Relaxed point defects in Ru2PoTe3 (R-3)

Each is one defect in a periodic cell, named by the atoms that it adds and removes. Nearby atoms may have rearranged, and its site needn't be the most stable one. Unless it was free, the lattice is the bulk crystal's, which may come from another functional.

Te in place of one Ru atom (Po8Ru15Te25, charge +2), relaxed in r2SCAN+rVV10:
48
Lattice="0 0 -11.0741 -9.2235 5.3252 -3.6914 9.2235 5.3252 -3.6914" pbc="T T T"
Po 4.599 7.992 -15.164
Ru 2.313 9.308 -14.766
Te -2.285 5.349 -13.414
Te 1.133 7.34 -13.411
Te 6.675 5.314 -13.3
Te -1.3 2.214 -12.573
Te -5.732 5.963 -12.476
Te 3.435 6.005 -12.468
Te -2.309 8.013 -12.456
Po 4.614 2.672 -11.478
Ru -2.327 4.04 -11.08
Ru 2.334 4.038 -11.097
Ru 6.91 3.99 -11.079
Ru -4.608 7.985 -11.092
Ru -0.008 7.979 -11.107
Po -9.214 5.323 -10.709
Po 0.005 5.333 -10.706
Te -3.477 5.97 -9.724
Te 5.801 5.991 -9.734
Te 2.306 7.938 -9.723
Te 1.266 2.232 -9.601
Te -1.261 8.415 -8.893
Te -2.296 2.711 -8.77
Te -5.795 4.66 -8.761
Te 3.486 4.677 -8.77
Po 0.001 5.316 -7.786
Ru -4.607 2.663 -7.403
Ru 0.018 2.669 -7.385
Ru -2.327 6.61 -7.396
Ru 2.336 6.607 -7.415
Ru -6.903 6.656 -7.41
Po -4.607 7.976 -7.013
Te 2.318 2.632 -6.034
Te -3.425 4.642 -6.025
Te 5.738 4.682 -6.016
Te 1.307 8.433 -5.923
Te -6.667 5.333 -5.189
Te -1.125 3.305 -5.082
Te 2.295 5.299 -5.08
Te -1.186 7.318 -5.081
Po -0.005 0.002 -4.092
Ru -2.309 1.338 -3.728
Te -9.221 5.324 -3.709
Ru -4.558 5.326 -3.711
Ru 0.004 5.324 -3.711
Ru 4.568 5.322 -3.707
Po -4.593 2.657 -3.327
Te 1.193 3.331 -2.339

Te in place of one Ru atom (Po8Ru15Te25, charge +4), loosely relaxed in r2SCAN+rVV10:
48
Lattice="0 0 -11.0741 -9.2235 5.3252 -3.6914 9.2235 5.3252 -3.6914" pbc="T T T"
Te -1.189 7.314 -16.127
Po 4.601 7.984 -15.151
Ru 2.308 9.309 -14.764
Te -2.293 5.344 -13.407
Te 1.129 7.331 -13.388
Te 6.678 5.302 -13.279
Te -1.302 2.219 -12.585
Te -5.738 5.962 -12.456
Te 3.435 5.988 -12.461
Te -2.312 8.002 -12.446
Po 4.612 2.673 -11.464
Ru -2.309 4.007 -11.066
Ru 2.311 4.007 -11.097
Ru 6.905 4.003 -11.053
Ru -4.608 7.982 -11.086
Ru -0.009 7.99 -11.088
Ru 4.612 7.981 -11.094
Po -9.215 5.321 -10.695
Po 0 5.33 -10.694
Te -3.468 5.97 -9.716
Te 5.79 6.003 -9.709
Te 2.312 7.949 -9.717
Te 1.26 2.231 -9.574
Te -1.259 8.403 -8.89
Te -5.787 4.652 -8.762
Te 3.476 4.676 -8.755
Te -2.294 2.69 -8.749
Po 0.002 5.316 -7.771
Ru 0.024 2.659 -7.374
Ru -6.902 6.643 -7.409
Ru -2.313 6.628 -7.366
Ru 2.315 6.633 -7.4
Ru 6.917 6.655 -7.394
Te 0 10.645 -7.388
Po -4.608 7.972 -7.003
Te 2.328 2.633 -6.02
Te -3.437 4.637 -6.013
Te 5.744 4.672 -6.015
Te 1.305 8.42 -5.883
Te -6.678 5.339 -5.185
Te -1.13 3.306 -5.081
Te 2.297 5.293 -5.061
Po -0.005 0.003 -4.088
Ru -4.582 5.325 -3.693
Ru 0 5.321 -3.701
Ru 4.589 5.317 -3.707
Po -4.596 2.659 -3.313
Te 1.189 3.335 -2.341

Te in place of one Ru atom (Po8Ru15Te25, charge +3, atomic moments summing to 0.8 μB), relaxed in r2SCAN+rVV10:
48
Lattice="0 0 -11.0741 -9.2235 5.3252 -3.6914 9.2235 5.3252 -3.6914" pbc="T T T"
Te -1.186 7.315 -16.136
Po 4.598 7.987 -15.153
Ru 2.311 9.311 -14.755
Te -2.289 5.35 -13.402
Te 1.132 7.334 -13.395
Te 6.674 5.305 -13.283
Te -1.303 2.217 -12.574
Te -5.733 5.961 -12.461
Te 3.434 5.999 -12.456
Te -2.312 8.012 -12.443
Po 4.615 2.669 -11.466
Po -0.005 10.645 -11.47
Ru -2.319 4.023 -11.066
Ru 2.324 4.019 -11.092
Ru 6.909 3.993 -11.061
Ru -4.61 7.983 -11.083
Ru -0.009 7.979 -11.094
Ru 4.615 7.982 -11.081
Po -9.215 5.319 -10.694
Po 0.005 5.327 -10.694
Te -3.477 5.968 -9.713
Te 5.796 5.99 -9.715
Te 2.307 7.945 -9.715
Te 1.266 2.231 -9.576
Te -1.262 8.412 -8.891
Te -2.299 2.697 -8.754
Te -5.79 4.652 -8.751
Te 3.48 4.675 -8.756
Po -0.002 5.313 -7.774
Ru 0.014 2.661 -7.373
Ru -6.907 6.649 -7.408
Ru -2.32 6.622 -7.377
Ru 2.322 6.62 -7.403
Ru 6.918 6.654 -7.401
Te 0.003 10.647 -7.387
Po -4.612 7.971 -7.002
Te 2.319 2.63 -6.026
Te -3.432 4.642 -6.015
Te 5.735 4.678 -6.009
Te 1.309 8.426 -5.892
Te -6.669 5.337 -5.186
Te -1.131 3.305 -5.074
Te 2.295 5.292 -5.068
Ru -4.568 5.322 -3.695
Ru 0.002 5.321 -3.7
Ru 4.574 5.318 -3.699
Po -4.593 2.653 -3.315
Te 1.191 3.329 -2.334

Te in place of one Ru atom (Po8Ru15Te25, charge +5, atomic moments summing to 0.9 μB), loosely relaxed in r2SCAN+rVV10:
48
Lattice="0 0 -11.0741 -9.2235 5.3252 -3.6914 9.2235 5.3252 -3.6914" pbc="T T T"
Te -1.184 7.304 -16.127
Po 4.603 7.99 -15.155
Ru -4.59 5.324 -14.762
Ru 2.305 9.31 -14.772
Te -2.297 5.349 -13.402
Te 1.13 7.337 -13.389
Te 6.642 5.307 -13.263
Te -1.304 2.218 -12.587
Te 3.432 5.993 -12.455
Te -5.729 5.963 -12.446
Te -2.319 8.011 -12.449
Po 4.616 2.668 -11.467
Ru -2.302 4.004 -11.06
Ru 2.318 4.003 -11.101
Ru 6.91 4.008 -11.074
Ru -4.607 7.982 -11.074
Ru -0.009 7.986 -11.083
Ru 4.612 7.985 -11.082
Po -9.213 5.321 -10.692
Po 0.008 5.326 -10.693
Te -3.471 5.967 -9.714
Te 5.792 6 -9.707
Te 2.296 7.945 -9.716
Te 1.279 2.234 -9.571
Te -1.272 8.406 -8.895
Te -2.293 2.693 -8.752
Te -5.792 4.643 -8.767
Te 3.482 4.666 -8.754
Po -0.004 5.318 -7.774
Po 9.216 5.324 -7.772
Ru 0.012 2.658 -7.386
Ru -6.906 6.634 -7.397
Ru -2.314 6.639 -7.366
Ru 2.312 6.629 -7.409
Te 0.002 10.647 -7.387
Po -4.612 7.974 -7.004
Po 4.624 7.979 -7.007
Te 2.322 2.631 -6.022
Te -3.426 4.646 -6.015
Te 5.742 4.681 -6.021
Te 1.308 8.418 -5.887
Te -6.64 5.333 -5.209
Te -1.12 3.31 -5.078
Te 2.293 5.29 -5.062
Ru -2.303 1.335 -3.704
Ru 0.001 5.321 -3.69
Ru 4.591 5.319 -3.711
Te 1.189 3.333 -2.339
